Relaxed structures: Cmcm La3TaO7(100) on P4/nmm WO3(001)

1 cell of La3TaO7(100) on 2 of WO3(001), with [001] along [110]; the film is strained by −0.4% and −3.2% in the plane and +1.6% along its normal. The learned potential PET-MAD placed the film on the substrate, for up to three pairs of terminations. DFT then relaxed up to 6 Å on each side of the interface, with the rest of the substrate held and the rest of the film rigid, and the same atoms of each slab alone.

The interface (24 La, 128 O, 8 Ta and 24 W atoms), relaxed in r2SCAN+rVV10:
184
Lattice="5.3025 5.3025 0 -5.3025 5.3025 0 0 0 60.48" pbc="T T F"
O 0 2.65 6.934
O 0 7.953 6.934
W 0.006 2.653 8.619
W 0.006 7.955 8.619
O -3.957 4.006 8.884
O -1.36 3.998 8.884
O 1.346 4.006 8.884
O 3.942 3.998 8.884
O -3.952 6.601 8.894
O -1.353 6.601 8.896
O 1.351 6.601 8.894
O 3.949 6.601 8.896
W -2.647 5.304 9.31
W 2.656 5.304 9.31
O -0.003 2.655 10.942
O -0.003 7.958 10.942
O -2.65 5.3 11.028
O 2.653 5.3 11.028
W 0 2.651 12.697
W 0 7.954 12.697
O -1.326 1.326 12.953
O 1.326 1.326 12.953
O -3.977 3.977 12.953
O -1.326 3.977 12.953
O 1.326 3.977 12.953
O 3.977 3.977 12.953
O -1.326 6.628 12.953
O 1.326 6.628 12.953
W -2.651 5.303 13.21
W 2.651 5.303 13.21
O 0 2.651 14.864
O 0 7.954 14.864
O -2.651 5.303 14.963
O 2.651 5.303 14.963
W 0 2.651 16.617
W 0 7.954 16.617
O -1.326 1.326 16.874
O 1.326 1.326 16.874
O -3.977 3.977 16.874
O -1.326 3.977 16.874
O 1.326 3.977 16.874
O 3.977 3.977 16.874
O -1.326 6.628 16.874
O 1.326 6.628 16.874
W -2.651 5.303 17.13
W 2.651 5.303 17.13
O 0 2.651 18.784
O 0 7.954 18.784
O -2.651 5.303 18.883
O 2.651 5.303 18.883
W 0 2.651 20.537
W 0 7.954 20.537
O -1.326 1.326 20.794
O 1.326 1.326 20.794
O -3.977 3.977 20.794
O -1.326 3.977 20.794
O 1.326 3.977 20.794
O 3.977 3.977 20.794
O -1.326 6.628 20.794
O 1.326 6.628 20.794
W -2.651 5.303 21.051
W 2.651 5.303 21.051
O 0 2.651 22.705
O 0 7.954 22.705
O -2.651 5.303 22.804
O 2.651 5.303 22.804
W 0 2.651 24.458
W 0 7.954 24.458
O -1.326 1.326 24.714
O 1.326 1.326 24.714
O -3.977 3.977 24.714
O -1.326 3.977 24.714
O 1.326 3.977 24.714
O 3.977 3.977 24.714
O -1.326 6.628 24.714
O 1.326 6.628 24.714
W -2.658 5.293 24.993
W 2.653 5.302 25.007
O -0.022 2.627 26.63
O 0.073 8.097 26.641
O -2.69 5.251 26.751
O 2.653 5.299 26.756
W -0.005 2.633 28.352
W -0.009 7.97 28.356
O -1.302 6.663 28.595
O 1.308 1.336 28.729
O -1.314 3.949 28.748
O -1.306 1.347 28.832
O 1.274 3.951 28.776
O 1.288 6.68 28.755
O -1.31 9.258 28.859
W -2.643 5.308 28.978
O 1.283 9.265 29.025
W 2.64 5.303 29.06
O 2.464 5.335 30.747
O -2.437 5.451 30.681
La 0.045 5.032 32.139
La 1.077 9.393 32.145
O 1.188 3.328 32.732
O 4.686 5.219 32.749
O -0.279 7.523 32.808
O -1.739 3.619 32.92
O -3.259 5.828 33.578
O 1.835 6 33.595
La -0.098 1.807 34.118
La 3.096 3.906 34.072
Ta -2.285 4.561 34.621
O -0.495 5.322 34.562
Ta 0.568 7.016 34.597
O 1.314 8.813 34.565
O -1.493 3.046 35.738
O -0.971 7.81 35.673
O 1.473 3.097 35.793
O 4.377 5.468 35.801
O -2.724 5.303 36.332
O 1.289 6.606 36.319
La 0.053 4.585 37.035
La 0.57 9.356 37.028
La 3.303 6.719 37.556
La -2.597 7.318 37.558
O -1.131 5.848 38.646
O 1.834 8.184 38.645
O -0.403 2.904 38.716
O 1.81 5.119 38.719
O -4.2 5.832 38.716
O -1.108 8.919 38.716
Ta 0.353 1.718 40.126
O 2.091 2.628 40.126
La -2.3 4.365 40.127
Ta 3.005 4.368 40.127
O 3.917 6.103 40.127
La 0.353 7.013 40.127
O -0.401 2.905 41.537
O 1.812 5.117 41.538
O -4.201 5.833 41.54
O -1.108 8.916 41.536
O -1.132 5.849 41.608
O 1.833 8.184 41.606
La 3.303 6.72 42.699
La -2.597 7.319 42.695
La 0.054 4.667 43.234
La 0.651 9.371 43.231
O 1.52 3.196 44.321
O 4.485 5.532 44.321
O -1.549 3.181 44.391
O -3.054 5.556 44.392
O 1.543 6.267 44.392
O -0.841 7.77 44.394
La 0.351 1.714 45.802
Ta -2.299 4.369 45.802
La 3.004 4.362 45.802
O -0.56 5.279 45.802
Ta 0.354 7.019 45.803
O 1.265 8.755 45.803
O -1.55 3.182 47.216
O -3.052 5.557 47.213
O 1.543 6.265 47.212
O -0.839 7.769 47.213
O 1.519 3.198 47.283
O 4.484 5.533 47.282
La 0.054 4.668 48.37
La 0.652 9.371 48.374
La 3.242 6.782 48.88
La -2.535 7.252 48.878
O -0.384 2.915 49.969
O 1.801 5.111 49.985
O -4.22 5.822 49.978
O -1.107 8.942 49.962
O -1.111 5.827 50.113
O 1.813 8.205 50.114
Ta 0.354 1.726 51.325
O 2.099 2.626 51.344
Ta 3.011 4.37 51.323
O 3.91 6.117 51.35
La -2.305 4.367 51.706
La 0.359 7.007 51.701
O -0.43 2.833 52.783
O 1.917 5.127 52.81
O -4.185 5.933 52.805
O -1.18 8.887 52.777
O -1.331 6.05 53.121
O 2.036 7.979 53.125
La 3.478 6.555 53.71
La -2.751 7.494 53.705

The strained slab of Cmcm La3TaO7(100) alone (24 La, 56 O and 8 Ta atoms), relaxed in r2SCAN+rVV10:
88
Lattice="5.3025 5.3025 0 -5.3025 5.3025 0 0 0 34.56" pbc="T T F"
La 0.089 5.165 6.514
La 1.001 9.556 6.515
O 1.279 3.518 7.039
O 4.656 5.443 7.039
O -1.704 3.814 7.171
O -0.351 7.763 7.171
O -3.248 5.946 7.779
O 1.781 6.22 7.779
La -0.001 1.981 8.486
La 3.119 4.163 8.486
Ta -2.267 4.715 8.921
O -0.482 5.49 8.866
Ta 0.551 7.2 8.921
O 1.326 8.985 8.866
O -1.488 3.244 10.021
O -0.92 7.979 10.022
O 1.495 3.283 10.102
O 4.422 5.658 10.101
O -2.77 5.546 10.554
O 1.382 6.695 10.553
La 0.09 4.759 11.354
La 0.595 9.557 11.355
La 3.328 6.895 11.868
La -2.571 7.493 11.87
O -0.377 3.08 13.028
O 1.836 5.294 13.031
O -4.174 6.008 13.027
O -1.105 6.023 12.957
O 1.859 8.359 12.957
O -1.082 9.094 13.028
Ta 0.378 1.893 14.438
O 2.117 2.803 14.438
La -2.275 4.54 14.439
Ta 3.031 4.543 14.439
O 3.942 6.279 14.439
La 0.379 7.188 14.439
O -0.376 3.081 15.849
O 1.838 5.293 15.85
O -1.083 9.091 15.848
O -4.175 6.009 15.852
O -1.107 6.024 15.92
O 1.858 8.359 15.918
La 3.328 6.895 17.01
La -2.572 7.495 17.007
La 0.08 4.842 17.546
La 0.677 9.546 17.543
O 1.546 3.372 18.633
O 4.511 5.708 18.633
O -1.523 3.356 18.703
O -3.028 5.731 18.703
O 1.569 6.443 18.703
O -0.815 7.945 18.706
La 0.376 1.889 20.114
Ta -2.273 4.544 20.113
La 3.03 4.537 20.114
O -0.534 5.455 20.114
Ta 0.379 7.194 20.114
O 1.291 8.93 20.114
O -1.524 3.358 21.527
O -3.027 5.732 21.525
O 1.569 6.44 21.523
O -0.813 7.944 21.525
O 1.545 3.373 21.595
O 4.51 5.708 21.593
La 0.079 4.843 22.682
La 0.677 9.547 22.686
La 3.267 6.958 23.192
La -2.51 7.428 23.19
O -0.359 3.091 24.281
O 1.826 5.287 24.297
O -4.194 5.997 24.29
O -1.081 9.117 24.274
O -1.085 6.002 24.425
O 1.839 8.38 24.425
Ta 0.379 1.901 25.637
Ta 3.036 4.546 25.635
O 2.124 2.801 25.656
O 3.936 6.293 25.662
La -2.28 4.542 26.017
La 0.384 7.182 26.013
O -0.405 3.009 27.095
O 1.942 5.302 27.122
O -4.16 6.108 27.117
O -1.155 9.063 27.089
O -1.306 6.226 27.432
O 2.061 8.155 27.437
La 3.503 6.731 28.021
La -2.725 7.669 28.017
